Relaxed structures: Fm-3m Li2Se(110) on I-43d Sc4C3(110)

3 cells of Li2Se(110) on 2 of Sc4C3(110), with [1-1-2] along [001]; the film is strained by −1.4% and −1.4% in the plane and +0.6% along its normal. The learned potential PET-MAD placed the film on the substrate, for up to three pairs of terminations. DFT then relaxed up to 6 Å on each side of the interface, with the rest of the substrate held and the rest of the film rigid, and the same atoms of each slab alone.

The interface (54 C, 54 Li, 72 Sc and 27 Se atoms), relaxed in r2SCAN+rVV10:
207
Lattice="4.1534 5.8738 0 -8.3068 5.8738 0 0 0 56" pbc="T T F"
Sc -2.844 3.033 7.438
Sc -4.921 8.907 7.438
Sc -5.584 5.035 7.798
Sc 0.646 5.035 7.798
C -0.816 3.442 7.919
C -2.892 9.315 7.919
C -5.887 7.149 8.577
C 0.343 7.149 8.577
C -3.681 4.554 8.973
C 2.549 4.554 8.973
Sc -8.104 6.019 9.216
Sc -1.874 6.019 9.216
Sc 1.414 2.843 9.804
Sc -0.663 8.717 9.804
Sc -1.598 3.063 9.905
Sc -3.675 8.937 9.905
Sc -4.972 6.176 10.358
Sc 1.259 6.176 10.358
C -6.831 4.885 10.685
C -0.601 4.885 10.685
C -0.565 1.365 11.001
C -2.642 7.239 11.001
C -5.715 8.434 11.742
C 0.515 8.434 11.742
Sc -2.888 4.703 11.909
Sc -4.965 10.576 11.909
Sc 0.237 3.838 12.42
Sc -7.077 6.736 12.35
Sc -0.847 6.736 12.35
Sc -1.839 9.712 12.42
Sc -1.868 1.763 12.892
Sc -3.945 7.637 12.892
C -4.673 5.507 13.017
C 1.558 5.507 13.017
C -1.557 4.405 13.653
C -3.634 10.279 13.653
C 0.519 1.836 14.289
C -1.557 7.709 14.289
Sc -3.945 3.232 14.414
Sc 2.285 3.232 14.414
Sc -5.817 5.874 14.925
Sc -2.702 5.874 14.925
Sc 0.413 5.874 14.925
Sc 3.528 5.874 14.925
Sc -0.83 3.232 15.436
Sc -2.906 9.106 15.436
C -2.596 1.836 15.561
C -4.673 7.709 15.561
C -4.673 4.405 16.197
C 1.558 4.405 16.197
C -7.788 5.507 16.832
C -1.558 5.507 16.832
Sc 1.247 1.763 16.958
Sc -0.83 7.637 16.958
Sc -2.906 3.816 17.468
Sc -3.945 6.753 17.468
Sc 2.285 6.753 17.468
Sc -4.983 9.689 17.468
Sc -6.022 4.7 17.979
Sc 0.208 4.7 17.979
C -0.519 2.57 18.104
C -2.596 8.444 18.104
C -5.711 7.342 18.74
C 0.519 7.342 18.74
C -3.634 4.772 19.376
C 2.596 4.772 19.376
Sc 0.209 0.295 19.501
Sc -1.868 6.169 19.501
Sc -1.664 2.937 20.012
Sc 1.451 2.937 20.012
Sc -3.741 8.811 20.012
Sc -0.625 8.811 20.012
Sc -4.983 6.169 20.523
Sc 1.247 6.169 20.523
C -6.749 4.772 20.648
C -0.519 4.772 20.648
C -0.519 1.468 21.283
C -2.596 7.342 21.283
C -3.634 2.57 21.919
C -5.711 8.444 21.919
Sc -2.906 4.7 22.044
Sc 3.324 4.7 22.044
Sc 0.208 3.816 22.555
Sc -7.06 6.753 22.555
Sc -0.83 6.753 22.555
Sc -1.868 9.689 22.555
Sc -1.868 1.763 23.066
Sc -3.945 7.637 23.066
C -4.673 5.507 23.191
C 1.558 5.507 23.191
C -1.557 4.405 23.827
C -3.634 10.279 23.827
C 0.519 1.836 24.463
C -1.557 7.709 24.463
Sc -3.942 3.217 24.616
Sc -6.016 9.102 24.595
Sc -5.805 5.85 25.122
Sc -2.686 5.909 25.099
Sc 0.405 5.855 25.122
Sc 3.531 5.889 25.06
Sc -0.86 3.196 25.606
Sc -2.904 9.131 25.581
C -4.657 7.708 25.744
C 1.541 7.674 25.724
C 1.548 4.351 26.423
C -4.711 4.351 26.452
C -7.66 5.455 26.8
C -1.506 5.541 26.962
Sc -7.032 7.659 27.07
Sc -0.742 7.676 27.186
Sc -2.825 3.921 27.618
Sc 2.298 6.61 27.708
Sc -3.986 6.818 27.692
Sc -4.898 9.791 27.654
C -0.656 2.507 28.241
Sc 0.208 4.602 28.152
Sc -6.112 4.716 28.178
C -2.69 8.435 28.584
C 0.458 7.006 28.931
C -5.746 7.261 28.911
Sc -1.751 6.454 29.536
C 3.126 5.039 29.553
Sc 0.546 1.052 29.745
C -3.111 4.617 29.703
Sc -2.207 2.626 29.975
Sc -4.336 9.012 30.255
Li -0.81 8.979 30.267
Li -4.699 5.931 30.506
Li 1.194 5.597 30.642
Se -6.701 4.866 31.633
Se -0.15 2.785 31.698
Li -2.302 4.687 31.83
Li 3.446 5.829 31.832
Se -1.132 6.875 32.01
Li -1.88 8.875 33.151
Li 1.476 3.366 33.642
Li -5.378 5.598 33.732
Se -4.569 7.946 33.651
Li -1.316 2.402 33.873
Se -3.433 3.905 33.92
Se 2.213 5.801 33.91
Li -2.652 6.31 33.975
Li 0.258 7.263 33.96
Li -4.05 10.339 33.963
Se 0.154 2.924 35.935
Se -6.729 4.932 35.921
Li -6.027 7.42 35.891
Li -0.542 0.496 35.984
Li -4.683 3.452 36.028
Li -1.942 4.383 35.973
Li 0.857 5.333 35.984
Se -1.237 6.865 36
Li -3.319 8.343 35.968
Li -1.221 2.458 38.09
Li 1.541 3.435 38.09
Se -3.301 3.925 38.09
Li -5.382 5.393 38.09
Se 2.237 5.883 38.09
Li -2.605 6.374 38.09
Li 0.156 7.351 38.09
Se -4.686 7.841 38.09
Li -3.99 10.29 38.09
Li -0.536 0.498 40.207
Se 0.16 2.947 40.207
Li -4.682 3.437 40.208
Li -1.921 4.414 40.207
Se -6.762 4.904 40.207
Li 0.856 5.395 40.208
Se -1.224 6.862 40.207
Li -6.066 7.353 40.208
Li -3.305 8.33 40.207
Li -1.221 2.458 42.325
Li 1.541 3.435 42.325
Se -3.301 3.925 42.325
Li -5.382 5.393 42.325
Se 2.237 5.883 42.325
Li -2.605 6.374 42.325
Li 0.156 7.351 42.325
Se -4.686 7.841 42.325
Li -3.99 10.29 42.325
Li -0.534 0.496 44.43
Se 0.16 2.945 44.413
Li -4.682 3.438 44.431
Li -1.918 4.412 44.43
Se -6.763 4.903 44.413
Li 0.856 5.396 44.431
Se -1.225 6.861 44.413
Li -6.066 7.354 44.431
Li -3.302 8.328 44.43
Li -1.2 2.462 46.537
Li 1.508 3.422 46.541
Li -5.414 5.38 46.541
Li -2.584 6.378 46.537
Li 0.124 7.338 46.541
Li -3.969 10.294 46.537
Se -3.301 3.922 46.574
Se 2.237 5.88 46.574
Se -4.686 7.838 46.574
Li -0.397 0.544 48.539
Li -1.781 4.46 48.539
Li 0.711 5.34 48.535
Li -6.211 7.298 48.535
Li -3.165 8.376 48.539
Li -0.674 9.256 48.535
Se 0.159 2.941 48.646
Se -6.764 4.899 48.646
Se -1.226 6.857 48.646

The strained slab of Fm-3m Li2Se(110) alone (54 Li and 27 Se atoms), relaxed in r2SCAN+rVV10:
81
Lattice="4.1534 5.8738 0 -8.3068 5.8738 0 0 0 30.24" pbc="T T F"
Se 0.163 2.939 6.684
Se -6.759 4.895 6.687
Se -1.223 6.853 6.686
Li -0.395 0.538 6.811
Li -1.781 4.455 6.788
Li 0.714 5.34 6.802
Li -6.206 7.296 6.793
Li -3.168 8.372 6.795
Li -0.671 9.25 6.807
Li -1.193 2.461 8.785
Li 1.522 3.418 8.785
Se -3.297 3.917 8.755
Li -5.401 5.381 8.785
Se 2.24 5.875 8.757
Li -2.584 6.37 8.782
Li 0.131 7.338 8.794
Se -4.683 7.835 8.755
Li -3.958 10.288 8.795
Li -0.536 0.489 10.893
Se 0.164 2.94 10.912
Li -4.673 3.43 10.902
Li -1.917 4.407 10.898
Se -6.758 4.896 10.911
Li 0.861 5.389 10.9
Se -1.218 6.853 10.911
Li -6.067 7.349 10.897
Li -3.302 8.322 10.9
Li -1.215 2.451 13
Li 1.546 3.428 13
Se -3.295 3.918 13
Li -5.376 5.386 13
Se 2.243 5.877 13
Li -2.6 6.367 13
Li 0.162 7.344 13
Se -4.68 7.834 13
Li -3.984 10.283 13
Li -0.53 0.491 15.118
Se 0.166 2.94 15.118
Li -4.676 3.43 15.118
Li -1.915 4.407 15.118
Se -6.756 4.897 15.118
Li 0.862 5.388 15.118
Se -1.219 6.855 15.118
Li -6.061 7.346 15.118
Li -3.299 8.323 15.118
Li -1.215 2.451 17.236
Li 1.546 3.428 17.236
Se -3.295 3.918 17.236
Li -5.376 5.386 17.236
Se 2.243 5.877 17.236
Li -2.6 6.367 17.236
Li 0.162 7.344 17.236
Se -4.68 7.834 17.236
Li -3.984 10.283 17.236
Li -0.528 0.489 19.34
Se 0.165 2.938 19.324
Li -4.676 3.431 19.342
Li -1.912 4.405 19.34
Se -6.757 4.896 19.324
Li 0.862 5.388 19.342
Se -1.219 6.854 19.324
Li -6.061 7.346 19.342
Li -3.297 8.321 19.34
Li -1.194 2.455 21.448
Li -2.579 6.371 21.448
Li -3.963 10.287 21.448
Li 1.514 3.415 21.452
Se -3.296 3.915 21.485
Li -5.408 5.373 21.452
Se 2.242 5.873 21.485
Li 0.13 7.331 21.452
Se -4.68 7.831 21.485
Li -0.391 0.537 23.449
Li -1.775 4.453 23.449
Li 0.717 5.333 23.446
Li -6.206 7.291 23.446
Li -3.16 8.369 23.449
Li -0.668 9.249 23.446
Se 0.164 2.934 23.556
Se -6.758 4.892 23.556
Se -1.22 6.85 23.556

The interface (54 C, 54 Li, 72 Sc and 27 Se atoms), relaxed in r2SCAN+rVV10:
207
Lattice="4.1534 5.8738 0 -8.3068 5.8738 0 0 0 56" pbc="T T F"
Sc 1.478 2.599 7.264
Sc -0.599 8.473 7.264
Sc -4.032 6.428 7.56
Sc 2.198 6.428 7.56
C -0.371 1.999 7.992
C -2.448 7.873 7.992
C -5.685 7.377 8.664
C 0.545 7.377 8.664
C -3.569 4.795 9.078
C 2.661 4.795 9.078
Sc -7.935 6.173 9.319
Sc -1.705 6.173 9.319
Sc -1.645 2.975 9.557
Sc -3.722 8.849 9.557
Sc 1.463 3.024 9.964
Sc -0.614 8.898 9.964
Sc -4.977 6.101 10.363
Sc 1.253 6.101 10.363
C -0.537 4.737 10.584
C -2.614 10.611 10.584
C -0.528 1.443 11.104
C -2.604 7.316 11.104
C -3.681 2.607 11.821
C -5.758 8.481 11.821
Sc -2.845 4.689 11.859
Sc -4.922 10.563 11.859
Sc 0.209 3.796 12.42
Sc -7.071 6.737 12.378
Sc -0.841 6.737 12.378
Sc -1.867 9.669 12.42
Sc -1.868 1.763 12.882
Sc -3.945 7.637 12.882
C -4.673 5.507 13.007
C 1.558 5.507 13.007
C -1.557 4.405 13.643
C -3.634 10.279 13.643
C 0.519 1.836 14.279
C -1.557 7.709 14.279
Sc -3.945 3.232 14.404
Sc 2.285 3.232 14.404
Sc -5.817 5.874 14.915
Sc -2.702 5.874 14.915
Sc 0.413 5.874 14.915
Sc 3.528 5.874 14.915
Sc -0.83 3.232 15.426
Sc -2.906 9.106 15.426
C -2.596 1.836 15.551
C -4.673 7.709 15.551
C -4.673 4.405 16.187
C 1.558 4.405 16.187
C -7.788 5.507 16.823
C -1.558 5.507 16.823
Sc 1.247 1.763 16.948
Sc -0.83 7.637 16.948
Sc -2.906 3.816 17.459
Sc -3.945 6.753 17.459
Sc 2.285 6.753 17.459
Sc -4.983 9.689 17.459
Sc -6.022 4.7 17.969
Sc 0.208 4.7 17.969
C -0.519 2.57 18.094
C -2.596 8.444 18.094
C -5.711 7.342 18.73
C 0.519 7.342 18.73
C -3.634 4.772 19.366
C 2.596 4.772 19.366
Sc 0.209 0.295 19.491
Sc -1.868 6.169 19.491
Sc -1.664 2.937 20.002
Sc 1.451 2.937 20.002
Sc -3.741 8.811 20.002
Sc -0.625 8.811 20.002
Sc -4.983 6.169 20.513
Sc 1.247 6.169 20.513
C -6.749 4.772 20.638
C -0.519 4.772 20.638
C -0.519 1.468 21.274
C -2.596 7.342 21.274
C -3.634 2.57 21.91
C -5.711 8.444 21.91
Sc -2.906 4.7 22.035
Sc 3.324 4.7 22.035
Sc 0.208 3.816 22.545
Sc -7.06 6.753 22.545
Sc -0.83 6.753 22.545
Sc -1.868 9.689 22.545
Sc -1.868 1.763 23.056
Sc -3.945 7.637 23.056
C -4.673 5.507 23.181
C 1.558 5.507 23.181
C -1.557 4.405 23.817
C -3.634 10.279 23.817
C 0.519 1.836 24.453
C -1.557 7.709 24.453
Sc 2.289 3.245 24.557
Sc -3.965 3.216 24.659
Sc -5.825 5.84 25.044
Sc -2.687 5.859 25.002
Sc 3.483 5.848 25.097
Sc 0.427 5.865 25.121
Sc -0.899 3.26 25.625
C -4.637 7.675 25.582
Sc -2.944 9.149 25.604
C 1.522 7.711 25.836
C 1.617 4.403 26.371
C -4.674 4.45 26.418
Sc 1.203 1.764 26.906
C -1.564 5.468 26.868
C -3.681 11.34 26.923
Sc -0.882 7.577 27.182
Sc -3.881 6.703 27.366
Sc 2.424 6.815 27.75
Sc -2.887 3.85 27.778
Sc -4.978 9.626 27.846
C -0.492 2.705 28.138
Sc 0.219 4.794 28.079
Sc -6.074 4.92 28.168
C -2.658 8.473 28.417
C -5.666 7.363 28.603
C 0.511 7.241 28.989
Sc 1.04 2.431 29.707
C -4.182 4.865 29.652
C 2.052 4.457 29.753
Sc -0.891 8.658 29.944
Sc -4.044 7.205 29.961
Li -2.34 4.536 30.47
Sc 1.341 6.216 30.662
Li -4.325 10.475 30.736
Li -5.496 5.189 31.633
Se 0.474 0.969 31.943
Se -2.646 8.818 32.02
Li 1.587 3.672 32.101
Se -0.672 4.957 32.16
Li -1.165 2.628 32.534
Li -2.375 6.554 32.751
Se 1.194 7.802 34.044
Li -0.968 9.232 34.006
Se -4.38 5.836 34.072
Li 3.298 6.2 34.105
Li -6.485 7.299 34.118
Li -3.821 8.393 34.194
Se 2.478 3.875 34.326
Li -2.347 4.346 34.275
Li 0.503 5.386 34.299
Li -1.622 2.377 36.244
Li -5.75 5.349 36.237
Se -2.299 8.778 36.236
Se 0.458 0.925 36.262
Li 1.115 3.372 36.334
Se -0.957 4.879 36.308
Li -3.038 6.351 36.272
Li -0.22 7.347 36.26
Li -4.401 10.244 36.325
Se 2.527 3.881 38.398
Li -2.315 4.371 38.398
Li 0.446 5.348 38.398
Se -4.395 5.839 38.398
Li 3.223 6.329 38.398
Li -6.476 7.306 38.398
Se 1.142 7.797 38.398
Li -3.7 8.287 38.398
Li -0.938 9.264 38.398
Se 0.45 0.944 40.516
Li -1.631 2.411 40.516
Li 1.146 3.393 40.516
Se -0.934 4.86 40.516
Li -5.776 5.35 40.516
Li -3.015 6.327 40.516
Li -0.238 7.308 40.516
Se -2.319 8.776 40.516
Li -4.399 10.243 40.516
Se 2.527 3.881 42.634
Li -2.315 4.371 42.634
Li 0.446 5.348 42.634
Se -4.395 5.839 42.634
Li 3.223 6.329 42.634
Li -6.476 7.306 42.634
Se 1.142 7.797 42.634
Li -3.7 8.287 42.634
Li -0.938 9.264 42.634
Se 0.45 0.943 44.722
Li -1.628 2.409 44.739
Li 1.146 3.393 44.74
Se -0.935 4.858 44.722
Li -5.776 5.351 44.74
Li -3.012 6.325 44.739
Li -0.238 7.309 44.74
Se -2.319 8.774 44.722
Li -4.397 10.241 44.739
Li -2.295 4.376 46.846
Li 0.414 5.335 46.85
Li 3.243 6.334 46.846
Li -6.508 7.293 46.85
Li -3.679 8.292 46.846
Li -0.97 9.251 46.85
Se 2.526 3.878 46.883
Se -4.396 5.836 46.883
Se 1.142 7.794 46.883
Li -1.491 2.458 48.847
Li 1.001 3.337 48.844
Li -5.921 5.295 48.844
Li -2.875 6.373 48.847
Li -0.383 7.253 48.844
Li -4.26 10.289 48.847
Se 0.449 0.938 48.955
Se -0.936 4.854 48.955
Se -2.32 8.77 48.955
